Relaxed structures: amorphous Si64H27N9 at 2.388 g/cm³

A learned potential made each cell by melting and quenching, and DFT then relaxed it at 0 K.

A cell of the glass, at a fixed density (H33N11Si78), relaxed in r2SCAN+rVV10:
122
Lattice="11.8252 0 0 0 11.8252 0 0 0 11.8252" pbc="T T T"
Si 8.583 0.233 0.034
H 9.184 7.455 0.018
Si 7.017 6.411 0.09
Si 6.93 4.145 0.245
N 8.666 3.915 0.32
N 8.84 6.578 0.432
Si 7.31 10.065 0.546
Si 5.081 9.289 0.869
Si 1.864 7.226 0.955
N 9.651 1.118 1.061
Si 3.898 6.169 1.068
H 6.885 0.87 1.346
N 0.641 0.174 1.383
Si 9.318 2.805 1.443
Si 1.446 3.451 1.636
Si 1.158 10.211 1.596
Si 11.19 8.763 1.705
H 10.655 3.318 1.775
Si 5.76 7.303 1.819
Si 4.143 0.366 1.904
Si 5.63 3.546 2.1
Si 10.805 0.427 2.173
Si 1.958 1.256 2.201
Si 8.97 6.831 2.237
Si 3.449 4.323 2.337
Si 8.24 9.109 2.448
Si 6.123 1.371 2.508
H 8.474 2.837 2.666
H 7.955 5.841 2.708
Si 4.478 10.128 2.94
Si 0.807 7.384 2.958
Si 10.13 10.241 3.099
Si 10.843 5.995 3.342
Si 0.101 3.932 3.442
Si 2.263 10.278 3.639
Si 11.317 1.723 4.019
Si 6.721 9.915 4.012
Si 5.704 6.72 4.074
Si 7.348 0.378 4.191
Si 6.045 4.391 4.16
H 7.503 4.184 4.336
Si 1.6 0.624 4.373
Si 2.188 4.43 4.371
H 6.935 7.212 4.766
Si 1.774 8.356 4.776
Si 9.218 1.534 5.07
H 9.099 4.574 5.082
H 4.514 11.107 5.189
Si 2.786 2.377 5.305
Si 3.911 7.503 5.355
Si 10.176 10.031 5.386
Si 10.304 6.493 5.559
Si 5.054 2.905 5.695
Si 7.999 9.31 5.939
H 1.228 10.897 5.916
Si 6.037 0.828 6.027
Si 8.716 3.569 6.102
H 0.213 3.748 6.072
Si 11.62 8.364 6.062
N 4.802 11.452 6.103
Si 2.861 5.646 6.234
Si 10.161 0.138 6.614
H 2.105 2.487 6.631
H 7.346 3.724 6.65
Si 11.209 4.753 6.781
Si 8.425 7.203 6.916
H 7.377 10.169 6.991
N 9.815 3.895 7.404
Si 4.272 4.213 7.402
Si 4.01 10.713 7.44
Si 1.657 10.851 7.352
Si 4.35 8.384 7.499
H 8.899 11.475 7.484
Si 7.558 0.507 7.744
H 0.258 5.42 7.756
Si 2.369 7.136 7.976
Si 6.363 7.292 8.039
Si 0.813 8.814 8.068
Si 11.802 0.356 8.235
H 3.005 1.348 8.223
H 8.289 1.72 8.159
H 0.277 1.792 8.423
H 11.079 6.913 8.573
H 8.967 9.645 8.567
H 4.539 11.434 8.612
Si 3.087 2.752 8.708
H 11.651 3.608 8.765
Si 5.457 5.397 8.941
Si 9.653 6.827 8.944
H 7.859 3.391 9.001
Si 9.279 3.784 9.027
H 5.968 1.826 9.094
N 7.063 11.387 9.092
H 2.45 11.188 9.225
Si 1.151 3.828 9.352
H 6.547 4.529 9.402
Si 8.293 10.32 9.69
H 9.99 2.736 9.814
N 9.423 5.312 9.798
Si 1.758 5.978 9.905
H 9.403 7.894 9.932
Si 6.344 0.794 10.12
Si 11.094 11.12 10.219
Si 6.565 7.985 10.269
Si 0.228 8.984 10.299
Si 4.291 8.569 10.453
H 8.172 2.126 10.623
Si 3.968 6.194 10.598
N 9.433 11.259 10.576
Si 2.621 11.31 10.698
N 7.607 9.258 10.824
H 6.292 3.461 10.94
Si 3.55 2.607 10.981
N 7.606 1.424 11.095
Si 1.231 2.777 11.337
Si 0.035 6.865 11.325
Si 4.485 0.537 11.443
Si 0.7 0.565 11.431
H 4.233 3.826 11.483
Si 9.814 5.192 11.496
Si 2.188 9.269 11.554
H 10.978 4.289 11.778

A cell of the glass, at a fixed density (H33N11Si78), relaxed in r2SCAN+rVV10:
122
Lattice="11.8252 0 0 0 11.8252 0 0 0 11.8252" pbc="T T T"
H 8.421 0.508 0.037
Si 5.704 1.595 0.12
Si 7.006 11.515 0.095
Si 4.45 10.256 0.317
H 8.918 4.881 0.514
Si 5.942 7.886 0.496
H 1.67 11.085 0.837
Si 2.655 2.311 0.89
Si 11.175 3.191 0.949
Si 11.214 6.657 0.888
Si 9.419 11.536 1.066
H 4.423 5.364 1.208
Si 5.8 4.767 1.256
Si 9.003 7.267 1.274
Si 0.53 8.571 1.301
H 8.015 2.931 1.522
Si 9.139 3.914 1.629
Si 2.651 7.699 1.821
Si 2.376 5.422 1.947
Si 8.607 9.454 1.86
Si 6.227 9.88 1.854
H 3.643 2.616 1.985
Si 0.703 1.852 2.116
Si 0.146 4.986 2.216
Si 6.985 6.486 2.157
Si 1.162 11.468 2.182
Si 5.829 2.678 2.277
Si 4.566 8.45 2.951
Si 8.779 0.492 3.16
Si 0.033 9.754 3.194
H 10.184 7.546 3.432
H 0.793 2.32 3.525
H 11.468 5.168 3.604
Si 6.614 11.416 3.626
Si 2.84 0.055 3.688
Si 4.845 1.174 3.743
Si 9.011 4.636 3.846
Si 9.689 10.251 3.764
Si 2.991 4.864 4.098
Si 6.89 3.637 4.187
Si 5.853 6.931 4.181
H 2.414 3.54 4.432
Si 3.63 9.875 4.415
Si 9.619 6.804 4.593
Si 1.586 8.86 4.696
N 9.903 3.413 4.769
Si 8.992 1.977 4.956
H 0.6 3.794 4.996
Si 5.113 4.891 5.062
Si 1.939 6.655 5.333
Si 7.593 7.903 5.337
N 4.756 1.766 5.371
N 7.379 2.409 5.377
Si 7.089 10.179 5.604
Si 1.761 0.722 5.672
H 3.86 2.089 5.717
Si 11.237 3.648 5.838
H 1.897 2.191 5.879
H 9.664 1.156 5.975
Si 11.45 6.571 6.138
Si 9.565 10.183 6.066
H 8.332 4.657 6.322
Si 6.117 1.849 6.384
Si 4.739 9.767 6.44
Si 11.565 11.532 6.451
H 1.64 4.16 6.627
H 11.336 2.479 6.727
N 11.069 5.042 6.838
Si 3.712 7.565 6.81
Si 1.159 9.727 6.81
H 6.56 0.558 6.961
Si 3.023 11.259 7.204
Si 10.896 8.535 7.34
Si 4.678 4.265 7.357
H 8.753 0.379 7.507
Si 7.692 7.423 7.6
N 5.599 2.816 7.726
Si 8.189 5.182 7.692
H 11.448 0.307 7.803
H 11.234 4.881 7.826
H 9.119 7.948 7.782
Si 2.313 4.186 7.952
H 8.223 10.091 8.194
H 7.066 4.478 8.291
Si 2.104 8.22 8.306
H 0.733 1.694 8.383
H 9.355 4.922 8.539
Si 4.728 6.257 8.504
H 10.411 1.915 8.592
Si 9.232 1.045 8.728
H 5.82 0.657 9.058
Si 6.242 2.05 9.138
Si 1.602 6.166 9.146
N 7.975 2.104 9.233
Si 6.089 7.968 9.233
Si 1.603 2.416 9.373
Si 3.588 11.46 9.456
Si 8.561 10.231 9.621
Si 10.83 8.272 9.664
N 9.696 11.53 9.76
H 6.175 5.262 9.926
Si 5.479 10.156 9.963
H 9.778 3.894 10.067
H 8.806 6.172 10.137
N 9.226 8.753 10.199
Si 2.504 9.501 10.155
Si 3.487 5.984 10.446
Si 11.495 6.132 10.427
N 7.106 10.716 10.377
Si 8.536 3.209 10.471
N 5.681 2.754 10.61
Si 0.253 3.822 10.696
N 6.732 7.552 10.804
H 11.673 1.014 10.909
Si 8.421 7.386 10.902
Si 6.518 4.255 10.959
Si 0.369 9.621 11.032
Si 10.895 11.578 11.026
Si 3.655 0.561 11.605
H 8.971 2.296 11.566
Si 3.652 8.008 11.638
Si 2.378 4.34 11.667

A cell of the glass, at a fixed density (H33N11Si79), relaxed in r2SCAN+rVV10:
123
Lattice="11.8715 0 0 0 11.8715 0 0 0 11.8715" pbc="T T T"
Si 8.927 4.398 0.007
Si 8.437 0.599 0.067
N 7.556 8.884 0.104
N 9.542 11.119 0.134
Si 2.043 9.818 0.286
Si 9.867 2.353 0.369
Si 1.087 1.276 0.536
H 5.318 10.942 0.637
Si 6.249 0.609 0.743
Si 6.156 6.165 0.688
Si 4.244 9.692 0.8
Si 9.973 6.257 0.914
Si 6.94 4.097 1.141
H 11.117 9.429 1.205
H 4.056 0.339 1.25
Si 2.896 6.456 1.634
Si 1.177 8.077 1.566
Si 10.155 10.484 1.604
Si 1.798 4.457 1.828
Si 7.531 9.103 1.838
Si 2.8 0.734 1.946
Si 11.232 1.438 2.008
H 4.661 3.326 2.177
H 7.554 7.7 2.385
Si 4.974 6.835 2.559
N 8.932 9.813 2.586
N 10.856 11.705 2.565
Si 3.298 2.912 2.662
Si 8.267 3.975 3.013
Si 4.314 8.975 2.988
Si 6.212 0.626 3.056
H 8.833 2.608 3.082
Si 9.904 5.648 3.113
Si 0.12 4.629 3.329
Si 6.154 10.194 3.335
H 7.551 1.053 3.519
Si 0.916 7.935 3.873
Si 11.597 2.528 4.006
Si 2.615 11.63 4.054
Si 8.767 9.881 4.327
Si 10.975 11.397 4.28
Si 2.628 9.329 4.485
H 10.297 2.528 4.711
Si 5.533 6.106 4.677
N 7.119 9.713 4.714
Si 4.621 0.787 4.765
Si 1.459 5.797 4.756
Si 3.541 2.828 4.941
Si 7.038 4.353 4.868
N 9.343 11.406 4.949
H 6.276 3.084 4.96
N 9.664 8.591 5.026
Si 11.316 9.214 5.012
Si 0.831 0.835 5.068
Si 9.603 6.868 5.112
Si 3.612 5.067 5.338
H 2.206 2.504 5.507
H 7.094 0.655 5.58
H 8.992 2.05 5.613
H 10.955 6.535 5.651
Si 8.516 0.696 5.936
Si 5.243 7.657 6.446
Si 6.761 9.402 6.38
Si 8.371 5.318 6.475
H 5.875 3.026 6.593
Si 3.085 8.499 6.635
Si 0.569 4.983 6.763
H 3.607 5.275 6.822
Si 5.091 0.04 6.933
H 8.015 8.883 6.986
Si 11.474 9.981 7.222
H 10.464 11.059 7.161
Si 0.759 1.166 7.344
Si 10.207 4.188 7.311
H 10.14 7.125 7.309
N 6.454 10.841 7.301
H 11.155 1.324 7.501
N 8.625 0.673 7.693
Si 5.433 2.271 7.777
Si 3.433 10.487 7.825
Si 1.58 3.238 7.934
Si 1.726 6.805 7.865
Si 10.413 8.245 8.227
Si 9.116 2.218 8.466
Si 7.14 5.225 8.486
Si 1.264 11.056 8.461
Si 7.501 11.499 8.534
Si 3.715 3.537 8.698
Si 5.523 6.862 8.654
H 7.285 8.12 8.849
H 3.525 0.655 8.884
H 9.121 8.47 8.876
H 4.23 10.203 9.042
Si 3.472 5.814 9.163
H 6.555 0.432 9.333
Si 7.027 3.018 9.282
Si 10.85 5.367 9.295
N 6.438 8.145 9.431
H 3.371 8.625 9.487
Si 0.179 7.458 9.564
H 10.648 10.612 9.631
N 8.086 10.322 9.671
Si 0.335 3.577 9.882
H 11.147 0.52 9.961
Si 8.704 5.806 10.049
Si 10.682 1.91 10.13
Si 3.484 0.585 10.376
Si 2.273 8.334 10.438
H 8.214 0.794 10.484
Si 6.82 9.446 10.493
Si 9.576 10.188 10.551
H 5.684 10.341 10.646
H 4.639 11.62 10.742
Si 1.384 11.531 10.792
Si 3.781 2.808 10.895
H 9.93 8.812 10.955
Si 2.478 6.179 11.259
H 5.21 6.025 11.407
Si 6.033 2.651 11.484
Si 1.695 3.38 11.709
Si 0.164 6.757 11.788
Si 8.082 7.192 11.81
H 4.844 8.58 11.861

A cell of the glass, at a fixed density (H33N11Si78), relaxed in r2SCAN+rVV10:
122
Lattice="11.8252 0 0 0 11.8252 0 0 0 11.8252" pbc="T T T"
H 5.448 5.026 0.028
H 7.05 6.781 0.011
Si 9.128 8.435 0.03
Si 2.249 10.615 0.308
Si 10.097 0.577 0.502
Si 10.197 6.416 0.517
H 6.244 9.676 0.533
H 7.796 8.517 0.642
Si 10.542 10.151 0.608
Si 0.645 7.051 0.654
Si 7.874 0.229 0.79
Si 6.878 2.256 1.329
Si 4.762 1.28 1.364
Si 10.944 3.211 1.37
Si 2.495 2 1.627
H 7.959 4.756 1.583
Si 4.214 7.869 1.72
N 10.801 1.527 1.782
H 7.829 10.949 1.814
H 2.924 8.631 1.905
H 5.042 3.954 1.999
Si 9.371 4.878 1.992
Si 5.921 9.387 1.95
N 2.402 3.735 2.081
H 6.67 6.457 2.385
H 10.503 7.85 2.465
H 7.301 2.929 2.586
Si 0.825 4.137 2.605
Si 10.862 9.3 2.649
Si 2.498 10.565 2.682
Si 4.771 11.191 2.803
Si 3.905 4.098 2.946
Si 1.501 6.941 2.858
H 8.644 1.316 3.049
Si 7.108 7.726 3.031
H 8.576 7.731 3.065
Si 1.547 0.696 3.321
N 0.412 5.64 3.339
Si 3.745 6.363 3.336
Si 11.06 0.796 3.378
N 9.458 5.108 3.698
Si 1.067 9.026 3.747
H 1.014 3.235 4.01
Si 9.479 10.447 4.062
Si 8.098 0.573 4.216
H 9.047 4.345 4.235
Si 5.773 0.726 4.441
Si 10.893 5.721 4.409
H 6.482 7.727 4.377
H 8.517 9.366 4.503
N 10.775 2.009 4.641
Si 4.247 2.5 4.737
H 1.976 4.697 4.808
H 6.814 3.308 4.869
N 10.517 7.257 5.094
Si 0.125 3.092 5.263
Si 2.545 0.955 5.384
Si 4.358 6.741 5.528
H 7.894 6.884 5.53
Si 11.495 8.625 5.535
H 11.242 10.886 5.549
H 6.84 9.331 5.576
N 10.49 10.185 5.618
Si 9.441 1.729 5.731
N 11.274 4.606 5.666
H 2.232 8.568 5.876
Si 2.646 5.217 6.034
Si 9.183 7.113 6.196
N 8.966 3.304 6.295
Si 7.238 3.551 6.286
Si 3.643 8.817 6.295
Si 3.667 11.115 6.597
Si 5.776 0.115 6.688
Si 7.227 10.2 6.71
Si 4.208 3.64 6.784
Si 5.793 5.374 6.848
H 0.916 10.257 6.766
Si 10.141 4.372 6.943
H 0.078 8.314 6.915
H 9.151 8.387 6.943
Si 9.432 10.859 6.935
N 9.952 0.679 7.038
Si 1.203 2.039 6.961
N 9.483 5.876 7.356
Si 6.511 1.971 7.813
Si 1.325 5.611 7.834
Si 11.383 0.802 8.08
H 10.8 3.746 8.105
H 6.47 7.659 8.112
H 9.838 10.245 8.198
Si 0.633 10.615 8.201
Si 3.705 6.025 8.304
Si 2.748 2.853 8.44
Si 3.633 8.342 8.556
Si 7.074 8.934 8.642
Si 2.832 10.907 8.767
H 5.452 11.451 8.867
H 9.401 2.078 9.033
Si 6.609 5.512 9.017
Si 8.865 6.076 8.981
Si 1.458 7.543 8.994
Si 11.48 8.91 9.383
Si 8.098 1.541 9.523
H 4.079 5.159 9.478
Si 9.127 8.324 9.572
Si 6.12 3.315 9.668
Si 3.072 1.087 9.791
Si 1.558 4.321 9.775
Si 5.944 10.487 9.906
Si 11.269 1.269 10.42
Si 8.057 11.24 10.469
Si 3.886 9.698 10.614
Si 9.595 4.782 10.729
Si 11.477 3.494 10.883
Si 2.063 6.279 10.885
Si 4.607 2.186 11.028
Si 5.899 6.225 11.089
Si 7.873 3.202 11.232
Si 3.999 7.454 11.324
Si 1.548 0.952 11.505
H 3.75 3.33 11.516
Si 0.539 9.188 11.519

A cell of the glass, at a fixed density (H33N11Si78), relaxed in r2SCAN+rVV10:
122
Lattice="11.8252 0 0 0 11.8252 0 0 0 11.8252" pbc="T T T"
Si 2.912 1.547 0.229
Si 10.935 10.659 0.187
H 10.996 1.921 0.296
Si 8.486 1.971 0.276
Si 5.075 6.295 0.487
Si 6.949 9.898 0.479
Si 4.736 10.386 0.547
H 2.209 10.397 0.717
Si 6.37 2.622 0.808
Si 0.234 2.68 1.019
H 3.776 5.692 0.953
Si 4.9 0.813 1.104
Si 9.496 7.527 1.132
Si 1.481 6.193 1.249
N 1.564 1.613 1.313
Si 7.962 11.753 1.353
Si 9.159 3.854 1.535
H 3.084 8.02 1.504
H 3.669 3.493 1.769
Si 7.703 8.575 2.213
Si 11.374 6.829 2.347
Si 3.657 9.168 2.284
Si 9.994 11.277 2.328
Si 6.262 6.812 2.38
H 0.665 10.438 2.381
H 4.989 0.474 2.747
H 2.667 11.669 2.793
Si 1.761 1.02 2.891
Si 10.962 3.311 2.938
H 1.668 4.324 2.891
Si 7.256 2.371 3.009
Si 7.639 5.018 2.999
Si 2.98 3.685 3.075
H 2.327 6.258 3.145
Si 6.565 0.162 3.281
Si 9.527 1.56 3.271
Si 1.673 9.882 3.323
H 0.458 0.744 3.518
Si 9.651 6.025 3.675
N 2.64 2.173 3.816
Si 4.761 7.815 3.823
N 6.83 3.779 3.959
N 3.981 4.6 4.13
Si 0.549 8.104 4.337
Si 7.34 9.876 4.27
Si 3.256 6.182 4.356
Si 9.657 10.195 4.395
Si 10.041 7.996 4.795
H 3.846 0.193 4.93
Si 5.396 3.969 4.906
Si 10.802 4.509 4.937
H 8.029 5.713 5.149
Si 3.452 1.602 5.174
H 3.916 9.934 5.365
N 4.923 2.421 5.476
Si 1.143 10.374 5.495
Si 9.479 1.251 5.552
Si 6.136 8.21 5.587
H 0.266 2.411 5.682
H 6.137 0.178 5.928
H 8.247 0.524 5.977
Si 1.836 6.988 5.969
Si 10.929 11.368 6.031
N 5.769 5.027 6.19
Si 7.093 6.156 6.21
Si 9.515 3.346 6.477
N 2.51 1.549 6.618
Si 5.821 1.475 6.597
H 8.129 3.848 6.569
Si 0.026 5.74 6.587
H 1.79 3.981 6.655
Si 3.3 10.13 6.725
Si 1.185 2.641 6.822
Si 7.151 10.177 6.775
Si 10.072 7.237 6.95
H 8.116 9.011 6.95
H 7.007 2.23 6.979
H 3.864 3.848 7.57
Si 5.296 9.08 7.647
Si 3.257 0.451 7.721
Si 4.894 4.898 7.69
H 0.245 4.97 7.841
Si 1.944 8.523 7.845
H 4.232 6.202 7.897
N 4.903 1.041 8.024
Si 11.406 8.676 8.115
Si 10.402 10.752 8.209
N 0.262 2.469 8.303
Si 8.183 6.274 8.295
Si 10.465 3.248 8.599
Si 8.135 11.111 8.639
H 7.404 3.365 8.758
N 2.069 0.232 8.947
N 7.639 0.902 9.12
H 2.32 5.636 9.116
Si 6.628 7.8 9.112
Si 6.671 4.595 9.179
H 2.855 3.092 9.335
Si 5.929 1.178 9.433
Si 0.786 1.286 9.471
Si 2.687 7.027 9.536
Si 2.225 10.387 9.514
Si 9.965 5.392 9.706
Si 9.031 1.745 9.858
H 5.732 2.53 10.007
Si 11.183 7.393 10.002
Si 10.742 0.187 10.14
Si 4.421 9.856 10.133
Si 7.755 9.458 10.228
H 5.436 0.217 10.443
Si 4.729 7.558 10.429
H 0.076 4.673 10.511
H 1.27 2.05 10.658
Si 2.967 3.489 10.766
H 4.194 4.323 10.84
Si 9.786 8.837 11.127
H 2.774 0.361 11.18
Si 1.264 7.582 11.279
Si 6.575 4.754 11.502
Si 1.239 9.871 11.537
Si 1.043 4.459 11.65
Si 8.841 5.511 11.796

A cell of the glass, at a fixed density (H33N11Si78), relaxed in r2SCAN+rVV10:
122
Lattice="11.8252 0 0 0 11.8252 0 0 0 11.8252" pbc="T T T"
Si 1.511 1.615 0.004
Si 8.003 2.771 0.271
Si 2.99 9.138 0.341
H 10.679 9.164 0.251
Si 0.309 11.482 0.301
Si 5.112 4.494 0.448
H 11.03 5.783 0.364
N 1.535 8.207 0.422
Si 3.026 5.45 0.636
Si 6.221 6.505 0.597
H 4.018 2.162 0.717
Si 10.198 0.772 0.761
Si 9.667 6.172 0.763
Si 8.191 11.151 0.835
Si 6.18 9.83 0.992
H 3.411 6.718 1.288
Si 6.935 1.232 1.577
Si 5.015 2.582 1.732
Si 8.655 4.38 1.769
Si 4.446 11.212 1.837
H 0.412 6.334 1.92
N 2.94 10.036 1.941
Si 0.963 7.697 1.975
Si 6.982 8.017 2.178
Si 9.552 10.032 2.334
Si 1.407 11.081 2.302
Si 1.826 1.521 2.351
Si 9.273 7.77 2.419
H 11.777 8.657 2.448
Si 2.146 4.457 2.561
Si 11.293 1.584 2.651
H 0.686 4.181 2.684
N 2.219 7.673 3.14
Si 9.994 3.357 3.37
Si 7.12 5.22 3.379
H 4.566 8.725 3.448
Si 3.144 9.049 3.404
Si 3.458 2.72 3.471
H 6.422 7.962 3.546
Si 11.194 11.216 3.523
Si 7.192 0.811 3.83
Si 2.775 6.201 3.908
Si 5.002 11.738 4.077
H 7.064 3.839 4.224
Si 8.322 10.598 4.192
Si 8.885 6.515 4.335
Si 5.074 6.072 4.381
Si 8.213 2.674 4.69
N 2.49 9.974 4.673
Si 10.522 5.015 4.876
Si 6.28 10.018 4.991
H 0.147 5.591 5.15
H 1.761 9.468 5.179
H 0.636 0.928 5.354
H 10.501 2.231 5.379
H 10.96 8.106 5.441
H 0.812 3.343 5.493
Si 3.229 11.296 5.546
Si 10.098 11.036 5.596
H 2.286 0.585 5.689
Si 5.806 7.889 5.676
Si 4.05 2.809 5.774
Si 0.045 2.144 5.926
Si 1.674 6.286 5.932
H 1.235 7.706 5.922
H 10.175 4.528 6.249
Si 7.877 7.08 6.306
Si 4.823 4.898 6.382
H 2.812 2.572 6.565
Si 10.795 9.088 6.556
Si 5.839 1.726 6.823
Si 6.741 11.37 6.84
Si 7.87 2.897 6.907
Si 8.814 0.603 6.965
Si 7.008 5.138 7.146
H 0.302 9.21 7.217
Si 4.398 8.058 7.463
H 0.397 11.359 7.501
N 11.748 2.031 7.628
H 0.108 4.513 7.583
Si 3.223 6.075 7.559
Si 3.642 10.282 7.598
H 0.248 6.525 7.878
Si 9.268 7.993 7.903
H 2.479 1.184 8.302
Si 11.73 0.526 8.478
Si 11.297 3.496 8.47
Si 5.619 10.648 8.697
Si 10.953 6.667 8.849
Si 8.958 3.431 8.923
Si 5.352 2.214 9.056
Si 9.514 0.46 9.183
Si 5.837 8.433 9.289
H 0.922 10.341 9.322
Si 3.102 2.014 9.371
Si 7.4 5.162 9.405
H 10.557 5.332 9.373
H 3.184 7.833 9.493
Si 2.323 9.943 9.454
N 2.258 3.511 9.598
Si 3.076 5.023 9.595
N 2.25 8.229 9.582
H 0.795 0.658 9.65
H 10.892 10.007 9.743
Si 8.253 8.686 9.873
Si 5.32 4.338 9.986
Si 6.01 0.384 10.335
N 11.535 7.499 10.259
Si 8.06 10.993 10.4
Si 0.673 3.347 10.461
Si 10.513 8.871 10.632
Si 1.363 7.367 10.747
Si 9.831 2.241 10.798
N 2.949 1.258 10.915
N 2.311 5.91 10.911
Si 8.065 6.675 11.017
N 3.016 10.413 10.999
H 0.403 10.511 11.045
H 6.956 3.425 11.277
H 0.325 4.485 11.336
Si 3.968 11.81 11.43
Si 5.048 8.254 11.48
